Relaxed crystal structures

Y3NiSn3 (C2/m), relaxed in r2SCAN:
{"group": "C2/m", "cell": {"a": 11.089, "b": 4.448, "c": 14.763, "beta": 109.8}, "sites": [["Y", "4i", 0.027, 0, 0.384], ["Y", "4i", 0.0934, 0, 0.9194], ["Y", "4i", 0.2436, 0, 0.2338], ["Ni", "4i", 0.2562, 0, 0.6076], ["Sn", "4i", 0.3488, 0, 0.4584], ["Sn", "4i", 0.3673, 0, 0.9232], ["Sn", "4i", 0.4645, 0, 0.7585]]}

HfNiSn (P42/mmc), relaxed in r2SCAN:
{"group": "P4_2/mmc", "cell": {"a": 4.299, "c": 12.375}, "sites": [["Ni", "2a", 0, 0, 0], ["Ni", "2f", 0.5, 0.5, 0.25], ["Hf", "4i", 0, 0.5, 0.1296], ["Sn", "4i", 0, 0.5, 0.3758]]}

Ba2NiSn3 (P-62m), relaxed in r2SCAN:
{"group": "P-62m", "cell": {"a": 12.901, "c": 4.224}, "sites": [["Ba", "3f", 0.3156, 0, 0], ["Ba", "3g", 0.6486, 0, 0.5], ["Ni", "1b", 0, 0, 0.5], ["Ni", "2c", "1/3", "2/3", 0], ["Sn", "3f", 0.8702, 0, 0], ["Sn", "6k", 0.5334, 0.2086, 0.5]]}

ZrNiSn (Pnma), relaxed in r2SCAN:
{"group": "Pnma", "cell": {"a": 6.683, "b": 4.257, "c": 7.567}, "sites": [["Zr", "4c", -0.0093, 0.25, 0.7004], ["Ni", "4c", 0.2066, 0.25, 0.0909], ["Sn", "4c", 0.8076, 0.25, 0.0851]]}

ZrNiSn (P-62m), relaxed in r2SCAN:
{"group": "P-62m", "cell": {"a": 6.851, "c": 3.945}, "sites": [["Zr", "3g", 0.598, 0, 0.5], ["Sn", "3f", 0.2655, 0, 0], ["Ni", "2c", "1/3", "2/3", 0], ["Ni", "1b", 0, 0, 0.5]]}
